Relaxed structures from a DFT study of the asymmetric 96° grain boundary (3 -2 5)/(-4 1 -5) in MnP-type NiSi

They can include metastable forms and reference structures, such as a clean host or a free molecule. Learned potentials proposed many of the starting structures, and made any amorphous part.

A form of the boundary (146 Ni and 146 Si atoms), relaxed in r2SCAN:
292
Lattice="8.2657 0 -0.0073 2.2569 14.1438 -0.0096 2.5923 -6.1401 30.0068" pbc="T T T"
Ni 4.437 12.063 0.011
Ni 2.001 2.128 0.072
Si 8.217 1.252 0.386
Si 4.731 5.89 0.356
Si 5.337 -0.105 0.529
Si 1.914 4.493 0.455
Ni 8.128 3.601 0.743
Ni 4.022 3.643 0.783
Ni 7.851 7.871 0.801
Ni 3.771 7.921 0.867
Si 6.512 11.706 1.132
Si 1.711 7.036 1.217
Si 7.177 5.635 1.318
Si 3.672 10.284 1.254
Ni 9.879 9.399 1.52
Ni 5.803 9.438 1.568
Ni 5.571 13.736 1.709
Ni 9.66 13.701 1.677
Si 6.092 3.317 1.845
Si 3.491 12.829 2.036
Si 8.974 11.445 2.129
Si 3.216 1.927 2.152
Ni 1.161 1.007 2.513
Ni 5.344 1.103 2.462
Ni 5.161 5.287 2.549
Ni 9.215 5.265 2.477
Si 7.856 9.097 2.693
Si 3.073 4.431 2.785
Si 5.004 7.65 2.85
Si 8.451 3.059 2.989
Ni 7.155 6.876 3.193
Ni 2.951 6.717 3.274
Ni 2.773 11.041 3.29
Ni 6.949 11.124 3.31
Si 4.885 10.241 3.566
Si 4.646 -0.673 3.707
Si 7.378 0.744 3.68
Si 1.979 8.73 3.658
Ni 6.35 2.897 4.022
Ni 8.997 12.619 4.02
Ni 4.772 12.658 3.994
Ni 2.22 2.77 4.105
Si 9.055 6.338 4.488
Si 4.378 1.938 4.619
Si 6.366 5.151 4.641
Ni 4.044 8.455 4.818
Si 1.661 0.632 4.891
Ni 4.204 4.337 4.879
Ni 8.247 8.522 4.879
Ni 8.38 4.129 4.981
Si 6.173 7.642 5.153
Si 8.211 10.922 5.32
Si 2.817 12.155 5.334
Ni 6.168 9.948 5.525
Ni 10.311 9.939 5.519
Si 3.15 6.315 5.554
Ni 3.781 0.008 5.661
Ni 7.918 0.008 5.754
Si 6.94 2.049 6.008
Si 2.204 3.988 6.053
Si 5.377 11.976 6.087
Ni 5.276 6.091 6.536
Si 5.879 -0.434 6.626
Si 4.078 9.876 6.573
Ni 9.102 2.162 6.667
Ni 9.303 5.937 6.794
Si 9.369 8.312 6.924
Ni 4.901 1.644 7.132
Si 4.833 3.926 7.106
Ni 7.243 7.606 7.217
Ni 3.291 7.713 7.296
Si 2.589 0.941 7.368
Si 9.666 10.838 7.437
Ni 7.588 11.625 7.477
Si 6.402 9.66 7.804
Ni 3.541 -1.006 7.949
Si 7.035 5.381 7.872
Ni 7.736 -1.211 8.009
Ni 2.932 3.026 8.146
Si 9.097 3.964 8.093
Si 3.842 11.981 8.088
Ni 6.975 3.022 8.158
Si 5.224 7.413 8.523
Si 7.808 0.946 8.825
Ni 8.437 9.534 8.826
Ni 4.358 9.696 8.811
Ni 1.542 -0.091 9.145
Ni 5.663 -0.039 9.052
Si 10.55 8.836 9.074
Si 4.988 2.245 9.29
Si 3.918 4.753 9.29
Si 9.291 6.095 9.388
Ni 3.171 6.851 9.667
Ni 7.17 6.892 9.661
Si 8.58 12.008 9.723
Ni 6.496 11.044 9.783
Ni 10.671 11.079 9.768
Si 3.591 -0.72 10.134
Si 2.525 1.755 10.087
Ni 10.048 4.031 10.243
Si 7.934 3.092 10.336
Ni 5.889 4.078 10.348
Si 7.232 9.023 10.725
Ni 9.291 8.042 10.764
Ni 5.14 8.13 10.78
Si 4.443 10.432 10.923
Si 1.111 -1.296 10.996
Ni 8.712 1.066 11.087
Si 6.604 0.113 11.172
Ni 4.539 1.065 11.2
Ni 8.031 5.204 11.435
Ni 3.842 5.234 11.531
Si 5.965 6.13 11.485
Si 3.068 7.484 11.807
Si 10.249 9.902 11.791
Ni 7.301 -1.971 11.92
Ni 3.137 -1.928 12.025
Si 7.438 11.27 12.009
Ni 6.698 2.267 12.232
Si 4.649 3.211 12.202
Ni 2.504 2.328 12.288
Si 10.026 4.572 12.468
Si 8.912 6.929 12.69
Ni 8.208 9.237 12.831
Si 6.075 8.333 12.939
Ni 4.015 9.282 12.867
Si 3.235 0.251 13.012
Ni 5.3 -0.706 13.059
Ni 9.376 -0.659 13.149
Si 8.714 1.635 13.277
Si 7.611 4.043 13.398
Si 4.737 5.394 13.713
Ni 2.671 6.293 13.723
Ni 6.853 6.289 13.668
Si 1.864 -2.713 13.879
Ni 6.184 10.492 13.93
Ni 10.258 10.528 13.976
Si 7.315 -1.343 14.113
Si 6.258 1.086 14.155
Si 3.43 2.478 14.44
Ni 5.547 3.365 14.398
Ni 9.625 3.413 14.43
Si 11.008 8.468 14.712
Ni 4.807 7.537 14.789
Ni 8.89 7.567 14.848
Si 4.887 -1.867 15.009
Si 8.201 9.854 14.997
Ni 4.198 0.421 15.158
Ni 8.282 0.451 15.217
Si 2.081 -0.48 15.294
Ni 3.463 4.575 15.576
Ni 7.542 4.623 15.607
Si 9.659 5.509 15.566
Si 6.83 6.902 15.851
Si 5.773 9.33 15.893
Ni 2.83 -2.541 16.03
Ni 6.905 -2.505 16.076
Si 11.224 10.701 16.127
Ni 6.235 1.699 16.338
Ni 10.418 1.695 16.283
Si 8.352 2.594 16.292
Si 5.478 3.945 16.608
Si 4.374 6.353 16.729
Ni 3.712 8.647 16.857
Ni 7.788 8.694 16.947
Si 9.853 7.737 16.994
Ni 9.073 -1.294 17.139
Si 7.014 -0.346 17.067
Ni 4.88 -1.249 17.174
Si 4.176 1.058 17.315
Si 3.062 3.416 17.538
Ni 10.584 5.66 17.718
Si 8.44 4.777 17.804
Ni 6.39 5.721 17.774
Si 5.651 -3.282 17.996
Ni 9.952 9.916 17.981
Ni 5.788 9.959 18.086
Si 2.839 -1.915 18.215
Si 10.021 0.504 18.199
Si 7.124 1.857 18.52
Ni 9.246 2.754 18.474
Ni 5.058 2.783 18.57
Ni 8.549 6.923 18.805
Si 6.484 7.874 18.833
Ni 4.376 6.921 18.919
Si 11.977 9.284 19.009
Si 8.646 -2.445 19.083
Ni 3.797 -0.054 19.242
Ni 7.949 -0.142 19.226
Si 5.857 -1.035 19.281
Ni 7.199 3.909 19.657
Si 5.155 4.895 19.67
Ni 3.041 3.957 19.763
Si 10.564 6.232 19.919
Si 9.497 8.708 19.872
Ni 2.418 -3.091 20.237
Ni 6.592 -3.056 20.223
Si 4.508 -4.02 20.283
Ni 5.919 1.096 20.344
Ni 9.917 1.136 20.338
Si 3.797 1.893 20.617
Si 9.171 3.235 20.716
Si 8.101 5.743 20.716
Si 2.539 -0.848 20.932
Ni 11.546 8.078 20.861
Ni 7.426 8.026 20.954
Ni 8.731 -1.708 21.195
Ni 4.651 -1.546 21.18
Si 5.281 7.041 21.181
Si 7.864 0.575 21.483
Ni 6.114 4.966 21.847
Si 9.246 -3.993 21.918
Si 3.991 4.024 21.913
Ni 10.156 4.961 21.86
Ni 5.353 9.198 21.997
Si 6.054 2.606 22.134
Ni 9.547 8.993 22.057
Si 6.687 -1.673 22.201
Ni 5.501 -3.638 22.529
Si 3.423 -2.851 22.568
Si 10.499 7.047 22.638
Ni 9.797 0.275 22.71
Ni 5.846 0.382 22.789
Si 8.256 4.062 22.9
Ni 8.187 6.343 22.874
Si 3.719 -0.324 23.082
Ni 3.786 2.051 23.211
Ni 3.986 5.826 23.339
Si 9.01 -1.889 23.433
Si 7.209 8.422 23.38
Ni 7.812 1.897 23.47
Si 7.711 -3.989 23.919
Si 10.885 4 23.953
Si 6.149 5.939 23.998
Ni 5.171 7.979 24.252
Ni 9.307 7.98 24.345
Ni 2.778 -1.952 24.486
Ni 6.921 -1.961 24.481
Si 9.939 1.673 24.452
Si 10.271 -4.167 24.672
Si 4.877 -2.934 24.686
Si 6.916 0.346 24.852
Ni 4.708 3.858 25.025
Ni 4.841 -0.534 25.127
Ni 8.884 3.651 25.127
Si 11.428 7.356 25.115
Ni 9.045 -0.467 25.188
Si 6.722 2.836 25.365
Si 8.71 6.05 25.387
Si 4.034 1.65 25.518
Ni 10.868 5.218 25.901
Ni 8.316 -4.67 26.012
Ni 4.092 -4.631 25.986
Ni 6.738 5.091 25.984
Si 11.11 -0.742 26.348
Si 5.71 7.244 26.326
Si 8.442 8.661 26.299
Si 8.203 -2.253 26.44
Ni 6.14 -3.137 26.696
Ni 10.316 -3.053 26.716
Ni 10.137 1.271 26.732
Ni 5.934 1.111 26.813
Si 4.638 4.929 27.017
Si 8.085 0.338 27.156
Si 10.015 3.557 27.221
Si 5.232 -1.109 27.313
Ni 3.873 2.723 27.529
Ni 7.928 2.7 27.457
Ni 7.745 6.884 27.544
Ni 11.928 6.981 27.493
Si 4.115 -3.457 27.877
Si 9.872 6.06 27.854
Si 9.598 -4.842 27.97
Si 6.997 4.67 28.161
Ni 3.429 -5.714 28.329
Ni 7.517 -5.748 28.297
Ni 7.286 -1.45 28.438
Ni 3.209 -1.412 28.486
Si 5.912 2.353 28.687
Si 9.416 -2.297 28.752
Si 11.378 0.952 28.789
Si 6.576 -3.719 28.874
Ni 9.318 0.067 29.138
Ni 5.237 0.117 29.205
Ni 9.067 4.344 29.222
Ni 4.961 4.386 29.263
Si 7.752 8.093 29.477
Si 8.358 2.097 29.65
Si 11.174 3.495 29.55
Si 4.871 6.736 29.62
Ni 11.088 5.86 29.933
Ni 8.652 -4.075 29.995

A form of the boundary (158 Ni and 158 Si atoms), relaxed in r2SCAN:
316
Lattice="8.2657 0 -0.0012 2.2569 14.1438 -0.0024 -3.8721 1.0777 32.4995" pbc="T T T"
Si 6.247 8.7 0.035
Si 1.448 4.039 0.091
Ni 4.185 7.816 0.327
Ni 8.374 7.868 0.382
Ni 3.936 12.062 0.405
Ni 8.133 12.129 0.458
Si 0.381 1.692 0.75
Si 6.064 11.239 0.754
Si 5.798 0.332 0.868
Si 3.235 9.846 0.915
Ni 3.503 3.686 1.25
Ni 6.007 13.579 1.164
Ni 10.153 13.617 1.212
Ni 7.694 3.726 1.289
Si 2.158 7.5 1.509
Si 5.632 2.857 1.612
Si 7.615 6.08 1.645
Si 2.812 1.465 1.76
Ni 1.456 5.237 2.016
Ni 5.542 5.204 1.973
Ni 5.296 9.495 2.041
Ni 9.486 9.532 2.111
Si 3.974 13.293 2.259
Si 7.418 8.652 2.403
Si 4.593 7.243 2.504
Si 9.37 11.896 2.534
Ni 3.217 11.045 2.847
Ni 7.303 11.029 2.757
Ni 4.871 1.118 2.889
Ni 0.785 1.117 2.967
Si 3.51 4.917 3.143
Si 6.98 0.24 3.32
Si 0.66 3.472 3.313
Si 6.389 13.084 3.448
Ni 6.655 6.848 3.628
Ni 6.855 2.586 3.659
Ni 2.801 2.656 3.691
Ni 2.56 6.964 3.688
Si 0.51 6.015 4.029
Si 5.305 10.741 3.985
Si 5.891 4.61 4.18
Si 2.475 9.342 4.178
Ni 8.719 8.353 4.396
Ni 4.623 8.534 4.357
Ni 4.295 12.796 4.407
Ni 8.41 12.633 4.597
Si 4.775 2.175 4.924
Si 7.82 10.358 4.883
Si 2.102 0.887 5.038
Si 2.327 11.832 5.01
Ni 7.944 4.284 5.305
Ni 3.864 4.392 5.335
Ni 2.26 14.093 5.32
Si 6.645 7.993 5.516
Si 3.826 6.857 5.604
Si 1.802 3.469 5.668
Ni 6.294 13.933 5.689
Si 7.378 1.963 5.82
Ni 1.73 5.86 6.013
Ni 5.866 5.782 6.098
Ni 5.86 10.029 6.17
Ni 1.647 10.075 6.223
Si 3.78 9.331 6.495
Si 4.753 12.08 6.458
Si 7.168 11.926 6.558
Si 0.785 7.923 6.694
Si 8.897 13.614 6.883
Ni 5.419 1.401 7.004
Ni 1.211 1.646 6.987
Si 4.915 3.566 7.204
Si 7.951 5.615 7.204
Ni 2.601 12.393 7.538
Ni 7.089 3.238 7.605
Si 3.808 5.613 7.573
Ni 2.838 7.695 7.645
Si 3.319 0.674 7.742
Ni 7.003 7.691 7.663
Si 2.317 3.169 8.186
Si 7.17 9.965 8.277
Ni 8.559 11.73 8.261
Ni 1.749 5.437 8.5
Ni 5.878 5.272 8.586
Ni 0.995 9.244 8.627
Ni 5.05 9.363 8.62
Si 4.51 11.8 8.812
Si 3.356 14.186 8.751
Si 6.427 1.328 9.017
Ni 4.293 2.326 9.136
Si -0.004 4.285 9.191
Ni 0.285 2.096 9.313
Si 2.091 11.177 9.537
Si 5.802 7.383 9.583
Ni 3.737 6.45 9.711
Ni 7.916 6.466 9.652
Si 3 8.697 9.68
Ni 1.309 13.526 9.82
Si 7.373 12.686 9.912
Ni 5.363 13.642 9.863
Ni 6.506 3.374 10.333
Si 4.508 4.407 10.35
Ni 2.317 3.617 10.392
Si 0.608 8.274 10.623
Ni 8.172 10.585 10.593
Si 1.665 5.905 10.704
Ni 3.997 10.537 10.713
Si 6.08 9.627 10.772
Ni 5.228 0.639 10.975
Si 3.127 1.545 11.039
Ni 1.057 0.543 11.105
Si 0.321 2.809 11.426
Si 7.437 5.246 11.503
Ni 6.809 7.575 11.661
Ni 2.656 7.655 11.746
Si 4.694 6.653 11.804
Ni 2.005 11.82 11.801
Ni 6.168 11.774 11.788
Si 4.129 12.693 11.767
Si 1.223 14.057 12.01
Si 6.145 2.296 12.287
Ni 5.423 4.574 12.507
Si 3.283 3.71 12.56
Ni 1.214 4.624 12.561
Si 2.749 9.804 12.624
Ni 4.816 8.851 12.72
Ni 0.623 8.875 12.786
Si 8.211 11.15 12.797
Si 7.095 13.561 12.936
Ni 4.066 1.656 13.219
Si 1.96 0.745 13.258
Ni -0.115 1.632 13.31
Si 1.321 6.797 13.532
Ni 3.385 5.85 13.616
Ni 7.469 5.874 13.669
Si 6.827 8.2 13.807
Si 5.774 10.63 13.775
Si 2.92 11.997 14.009
Ni 0.849 12.92 13.992
Ni 5.053 12.877 13.966
Ni 2.006 2.874 14.394
Si -0.051 3.809 14.384
Ni 6.101 2.914 14.454
Si 4.35 7.661 14.647
Si 5.401 5.201 14.674
Ni 3.694 9.959 14.79
Ni 7.798 10.018 14.823
Si 1.582 9.043 14.935
Ni 2.98 14.104 15.139
Si -1.341 0.881 15.161
Ni 7.064 14.152 15.156
Si 4.03 2.255 15.408
Si 2.951 4.658 15.531
Ni 2.285 6.958 15.678
Ni 6.366 7.001 15.73
Si 0.152 6.043 15.823
Ni 1.679 11.216 15.907
Si 7.878 12.134 15.88
Ni 5.753 11.235 15.961
Si 5.014 13.495 16.155
Si 1.632 1.722 16.344
Ni 0.893 3.981 16.538
Si -1.232 3.083 16.619
Ni 4.967 4.001 16.592
Si 6.494 9.174 16.676
Ni 0.28 8.215 16.769
Ni 4.361 8.259 16.821
Si 3.695 10.559 16.969
Si 2.616 12.961 17.091
Ni -0.418 1.065 17.343
Si 7.987 14.336 17.338
Ni 3.666 1.113 17.36
Si 5.064 6.174 17.564
Ni -1.152 5.198 17.676
Ni 2.952 5.258 17.71
Si 1.245 10.016 17.825
Si 2.296 7.555 17.852
Ni 0.545 12.303 18.046
Si 6.697 11.408 18.115
Ni 4.64 12.342 18.105
Ni 1.593 2.339 18.533
Ni 5.797 2.296 18.507
Si 3.726 3.22 18.49
Si 0.872 4.586 18.724
Si -0.181 7.017 18.692
Ni -0.823 9.343 18.831
Ni 3.261 9.367 18.884
Si 5.325 8.42 18.967
Ni 6.761 13.585 19.189
Si 4.686 14.471 19.242
Ni 2.58 13.56 19.28
Si -0.449 1.656 19.563
Si -1.565 4.067 19.702
Ni 6.023 6.342 19.714
Ni 1.83 6.366 19.779
Si 3.896 5.412 19.875
Ni 5.432 10.592 19.938
Si 3.363 11.506 19.939
Ni 1.223 10.643 19.992
Si 0.501 12.921 20.212
Si 5.423 1.16 20.489
Si 2.517 2.523 20.732
Ni 0.478 3.443 20.711
Ni 4.641 3.397 20.698
Si 1.952 8.564 20.696
Ni -0.163 7.641 20.838
Ni 3.99 7.562 20.753
Si -0.791 9.97 20.996
Si 6.325 12.407 21.073
Ni 5.589 14.674 21.394
Si 3.519 13.672 21.46
Ni 1.418 14.578 21.525
Si 0.566 5.59 21.727
Ni 2.649 4.68 21.786
Si 4.981 9.311 21.795
Ni -1.526 4.631 21.906
Si 6.038 6.942 21.876
Si 2.138 10.81 22.149
Ni 4.329 11.6 22.107
Ni 0.14 11.842 22.166
Ni 1.283 1.575 22.636
Si -0.727 2.531 22.587
Ni 5.337 1.69 22.679
Si 3.646 6.52 22.819
Ni -1.271 8.75 22.847
Ni 2.909 8.767 22.788
Si 0.844 7.834 22.916
Si 4.555 4.04 22.962
Ni 6.361 13.12 23.186
Si 6.65 10.932 23.308
Ni 2.353 12.891 23.363
Si 0.219 13.889 23.482
Si 3.29 1.031 23.748
Si 2.136 3.417 23.687
Ni 1.596 5.854 23.879
Ni 5.651 5.973 23.872
Ni 0.768 9.945 23.913
Ni 4.897 9.78 23.999
Ni -1.913 3.487 24.238
Si -0.524 5.252 24.222
Si 4.329 12.048 24.313
Ni -0.357 7.525 24.836
Si 3.327 14.543 24.757
Ni 3.808 7.522 24.854
Si 2.838 9.604 24.926
Ni -0.443 11.979 24.894
Ni 4.045 2.824 24.961
Si -1.305 9.602 25.295
Si 1.731 11.651 25.295
Ni 5.435 13.571 25.513
Ni 1.227 13.816 25.495
Si -2.251 1.602 25.616
Si 5.861 7.293 25.805
Si -0.522 3.29 25.942
Si 1.893 3.136 26.041
Si 2.866 5.886 26.005
Ni 4.999 5.142 26.276
Ni 0.786 5.188 26.329
Ni 0.78 9.434 26.401
Ni 4.916 9.356 26.486
Si -0.733 13.254 26.679
Ni 0.352 1.284 26.81
Si 4.844 11.748 26.831
Si 2.82 8.359 26.895
Si 0.001 7.224 26.983
Ni 4.386 1.124 27.179
Ni 2.782 10.824 27.164
Ni -1.298 10.933 27.194
Si 4.319 3.384 27.489
Si 4.544 14.33 27.461
Si -1.174 4.859 27.616
Si 1.871 13.041 27.575
Ni -1.764 2.584 27.902
Ni 2.351 2.421 28.092
Ni 2.023 6.682 28.142
Ni -2.073 6.863 28.103
Si 4.171 5.875 28.321
Si 0.755 10.607 28.319
Si 1.34 4.476 28.514
Si 6.136 9.202 28.471
Ni 4.086 8.253 28.811
Ni -0.209 12.631 28.84
Ni 3.845 12.561 28.808
Ni -0.009 8.368 28.871
Si 0.257 2.133 29.052
Si 5.986 11.745 29.187
Si -0.334 14.977 29.179
Si 3.136 10.3 29.356
Ni 5.861 14.1 29.532
Ni 1.775 14.099 29.61
Ni -0.657 4.188 29.742
Ni 3.429 4.171 29.652
Si -2.724 3.321 29.965
Si 2.053 7.973 29.995
Si -0.772 6.565 30.096
Si 2.672 1.924 30.24
Ni -2.84 5.684 30.388
Ni 1.35 5.722 30.458
Ni 1.104 10.012 30.527
Ni 5.19 9.98 30.483
Si 3.834 13.752 30.739
Si -0.969 9.136 30.854
Si 1.014 12.36 30.887
Si 4.488 7.716 30.99
Ni -1.048 11.491 31.211
Ni 3.143 11.531 31.249
Ni -3.507 1.6 31.287
Ni 0.639 1.637 31.335
Si 3.411 5.37 31.584
Si 0.848 14.885 31.631
Si 0.582 3.978 31.746
Si 6.265 13.525 31.749
Ni -1.487 3.088 32.041
Ni 2.71 3.155 32.094
Ni -1.728 7.349 32.117
Ni 2.461 7.401 32.172
Si 5.198 11.178 32.408
Si 0.399 6.517 32.465

A form of the boundary (146 Ni and 146 Si atoms), relaxed in r2SCAN:
292
Lattice="8.2657 0 -0.0061 2.2569 14.1438 -0.0023 2.6545 -6.1376 30.0126" pbc="T T T"
Ni 7.444 4.992 0.015
Ni 7.26 9.203 0.068
Si 9.988 12.966 0.335
Si 5.211 8.324 0.386
Si 7.175 11.565 0.448
Si 2.332 6.965 0.527
Ni 5.122 10.673 0.741
Ni 2.594 0.796 0.813
Ni 9.281 10.714 0.783
Ni 6.777 0.847 0.874
Si 1.254 4.637 1.134
Si 4.717 -0.04 1.214
Si 6.679 3.215 1.258
Si 4.174 12.706 1.313
Ni 4.622 2.328 1.524
Ni 8.812 2.376 1.571
Ni 4.399 6.629 1.677
Ni 8.574 6.664 1.711
Si 3.086 10.389 1.843
Si 6.494 5.759 2.039
Si 3.716 4.373 2.133
Si 8.47 9.002 2.151
Ni 6.42 8.084 2.516
Ni 2.327 8.172 2.457
Ni 6.211 12.325 2.48
Ni 10.405 12.375 2.517
Si 2.598 2.02 2.704
Si 8.334 11.506 2.78
Si 8.03 0.59 2.856
Si 5.426 10.13 2.991
Ni 1.901 -0.216 3.21
Ni 5.971 -0.343 3.251
Ni 5.78 3.971 3.298
Ni 1.693 4.052 3.312
Si 7.894 3.172 3.571
Si 5.002 1.671 3.661
Si 1.642 6.393 3.703
Si 4.376 7.804 3.68
Ni 3.736 5.544 4.024
Ni 7.773 5.587 4
Ni 3.348 9.939 4.017
Ni 7.454 9.863 4.106
Si 3.858 -0.69 4.45
Si 9.636 9.004 4.62
Si 3.322 12.211 4.568
Ni 7.072 1.376 4.827
Ni 3 1.443 4.889
Si 6.92 7.71 4.893
Ni 9.474 11.379 4.867
Ni 5.352 11.26 5.019
Si 0.931 0.581 5.183
Si 2.969 3.839 5.324
Si 5.828 5.064 5.356
Si 6.187 -0.77 5.534
Ni 5.069 2.851 5.537
Ni 9.186 2.884 5.522
Ni 9.039 7.079 5.65
Ni 4.919 7.059 5.757
Si 3.92 9.066 6.001
Si 8.392 4.904 6.091
Si 7.502 11.028 6.074
Ni 8.264 -0.978 6.549
Si 7.108 2.792 6.586
Si 2.874 6.599 6.634
Ni 6.099 9.22 6.673
Ni 4.133 -1.139 6.755
Si 4.12 1.218 6.936
Si 4.255 12.178 6.955
Ni 10.163 8.685 7.141
Si 10.09 10.971 7.114
Ni 2.026 0.405 7.262
Ni 6.318 0.619 7.3
Si 7.856 8.007 7.365
Si 4.418 3.748 7.456
Ni 2.332 4.506 7.479
Si 9.441 2.518 7.792
Ni 8.844 6.074 7.942
Ni 4.764 5.848 8.01
Si 6.892 4.898 8.108
Ni 3.996 10.109 8.096
Ni 8.202 10.087 8.159
Si 6.123 11.038 8.152
Si 8.272 0.308 8.547
Ni 3.192 2.417 8.83
Ni 7.4 2.608 8.815
Si 4.836 8.027 8.797
Si 5.326 1.75 9.076
Ni 2.691 7.033 9.054
Ni 6.831 6.98 9.145
Si 4.032 -0.916 9.35
Si 10.279 9.315 9.281
Si 9.258 11.831 9.279
Ni 6.195 -0.234 9.683
Ni 1.974 -0.031 9.719
Si 3.347 4.934 9.72
Ni 5.44 3.999 9.771
Ni 9.529 3.977 9.781
Si 8.881 6.362 10.13
Si 7.808 8.834 10.096
Ni 7.091 11.14 10.236
Si 4.94 10.199 10.317
Ni 11.147 11.095 10.404
Ni 4.082 1 10.797
Ni 8.16 1.075 10.797
Si 1.998 1.989 10.754
Si 7.479 3.37 10.925
Si 6.397 5.788 11
Ni 5.732 8.164 11.071
Si 3.636 7.191 11.167
Ni 9.834 8.144 11.2
Ni 2.804 -1.839 11.408
Si 9.009 -0.94 11.439
Ni 6.882 -1.838 11.541
Si 6.11 0.415 11.823
Si 5.03 2.845 11.807
Ni 4.328 5.108 11.924
Si 2.209 4.218 12.02
Ni 8.429 5.157 12.026
Ni 3.723 9.331 12.242
Si 9.935 10.28 12.234
Ni 7.795 9.41 12.292
Si 4.789 -2.487 12.461
Si 3.68 -0.137 12.7
Ni 2.977 2.173 12.845
Si 9.106 1.258 12.945
Ni 7.055 2.221 12.877
Si 8.53 7.334 13.015
Ni 10.598 6.381 13.061
Ni 6.405 6.425 13.153
Si 5.738 8.718 13.269
Si 4.635 11.128 13.38
Si 7.774 -1.67 13.712
Ni 1.617 -0.779 13.666
Ni 5.705 -0.78 13.732
Ni 9.222 3.426 13.932
Si 7.16 4.369 13.882
Ni 5.031 3.466 13.984
Si 4.347 5.74 14.117
Si 3.29 8.168 14.166
Si 8.723 9.563 14.446
Ni 6.649 10.496 14.427
Ni 10.844 10.45 14.412
Si 5.777 1.401 14.714
Ni 7.839 0.467 14.796
Ni 3.66 0.502 14.854
Si 2.971 2.792 15.008
Si 10.184 5.213 15.006
Ni 5.316 7.538 15.218
Ni 9.495 7.502 15.161
Si 7.378 6.604 15.3
Ni 6.506 -2.492 15.587
Ni 2.311 -2.445 15.602
Si 4.432 -1.558 15.568
Si 9.865 -0.163 15.848
Si 8.808 2.265 15.897
Ni 8.124 4.539 16.03
Si 5.995 3.635 16.132
Ni 3.933 4.578 16.082
Ni 7.45 8.785 16.282
Ni 11.538 8.784 16.348
Si 5.381 9.675 16.302
Si 8.52 -3.124 16.634
Si 7.417 -0.713 16.745
Ni 6.75 1.58 16.861
Si 4.625 0.67 16.999
Ni 2.557 1.624 16.953
Ni 6.1 5.783 17.137
Si 4.049 6.747 17.069
Ni 10.178 5.831 17.17
Si 9.475 8.141 17.314
Si 8.366 10.492 17.554
Ni 5.36 -1.405 17.722
Si 3.22 -2.275 17.78
Ni 9.432 -1.327 17.773
Ni 4.726 2.847 17.988
Si 10.946 3.787 17.994
Ni 8.827 2.896 18.09
Si 8.125 5.16 18.207
Si 7.045 7.59 18.191
Ni 6.273 9.843 18.473
Si 4.146 8.945 18.575
Ni 10.351 9.844 18.606
Ni 3.321 -0.139 18.814
Si 9.519 0.814 18.847
Ni 7.423 -0.159 18.943
Si 6.758 2.217 19.014
Si 5.676 4.635 19.09
Ni 4.995 6.93 19.217
Ni 9.073 7.005 19.217
Si 11.157 6.016 19.26
Ni 2.008 -3.091 19.61
Si 8.215 -2.194 19.697
Ni 6.064 -3.136 19.778
Si 5.347 -0.829 19.918
Si 4.274 1.643 19.884
Ni 3.626 4.027 20.233
Ni 7.715 4.005 20.243
Si 9.808 3.071 20.294
Ni 11.181 8.036 20.295
Ni 6.96 8.239 20.331
Si 3.897 -3.826 20.736
Si 2.876 -1.31 20.733
Si 9.123 8.921 20.665
Ni 6.324 1.024 20.869
Si 7.829 6.254 20.938
Ni 10.464 0.972 20.961
Si 8.319 -0.023 21.218
Ni 5.755 5.396 21.199
Ni 9.963 5.588 21.184
Si 4.883 7.696 21.467
Si 7.032 -3.033 21.863
Ni 4.953 -2.082 21.855
Ni 9.159 -2.104 21.918
Si 6.263 3.107 21.906
Ni 8.391 2.156 22.004
Ni 4.311 1.93 22.072
Si 3.714 5.487 22.222
Ni 10.823 3.498 22.535
Si 5.299 -0.002 22.649
Si 8.737 4.256 22.558
Ni 6.837 7.386 22.714
Ni 11.129 7.6 22.753
Si 3.065 -2.967 22.9
Ni 2.992 -0.68 22.873
Si 8.901 -4.174 23.059
Si 9.035 6.786 23.078
Ni 7.056 -1.216 23.341
Ni 9.022 9.144 23.259
Si 10.281 1.406 23.38
Si 6.047 5.212 23.428
Ni 4.891 8.983 23.465
Si 5.653 -3.023 23.94
Si 4.763 3.1 23.924
Si 9.235 -1.061 24.013
Ni 8.236 0.946 24.257
Ni 4.116 0.925 24.364
Ni 3.969 5.121 24.492
Ni 8.086 5.154 24.477
Si 6.969 8.775 24.481
Si 7.327 2.94 24.658
Si 10.186 4.166 24.691
Si 12.224 7.424 24.831
Ni 7.803 -3.255 24.995
Ni 3.681 -3.375 25.147
Si 6.235 0.294 25.121
Ni 10.155 6.561 25.125
Ni 6.083 6.629 25.187
Si 9.833 -4.206 25.446
Si 3.519 -1 25.394
Si 9.297 8.695 25.564
Ni 5.701 -1.858 25.908
Ni 9.807 -1.934 25.998
Ni 5.382 2.418 26.015
Ni 9.419 2.461 25.99
Si 8.779 0.201 26.335
Si 11.513 1.612 26.311
Si 5.261 4.832 26.443
Si 8.153 6.334 26.353
Ni 7.375 4.034 26.716
Ni 11.462 3.953 26.703
Ni 11.254 8.221 26.804
Ni 7.184 8.348 26.763
Si 7.729 -2.125 27.023
Si 4.821 -3.502 27.234
Si 5.125 7.414 27.158
Si 10.557 5.984 27.31
Ni 2.75 -4.371 27.497
Ni 6.944 -4.32 27.535
Ni 6.735 -0.079 27.498
Ni 10.828 -0.168 27.557
Si 4.685 -0.997 27.863
Si 9.439 3.632 27.881
Si 6.661 2.245 27.976
Si 10.069 -2.384 28.171
Ni 4.581 1.34 28.303
Ni 8.757 1.376 28.337
Ni 4.343 5.628 28.443
Ni 8.533 5.677 28.49
Si 8.982 -4.701 28.702
Si 6.476 4.789 28.756
Si 8.438 8.044 28.801
Si 11.901 3.367 28.88
Ni 6.378 7.157 29.14
Ni 3.874 -2.709 29.231
Ni 10.561 7.209 29.201
Ni 8.033 -2.669 29.273
Si 10.823 1.04 29.487
Si 5.98 -3.56 29.566
Si 7.944 -0.32 29.628
Si 3.167 -4.962 29.679
Ni 5.895 -1.198 29.946
Ni 5.711 3.012 29.999
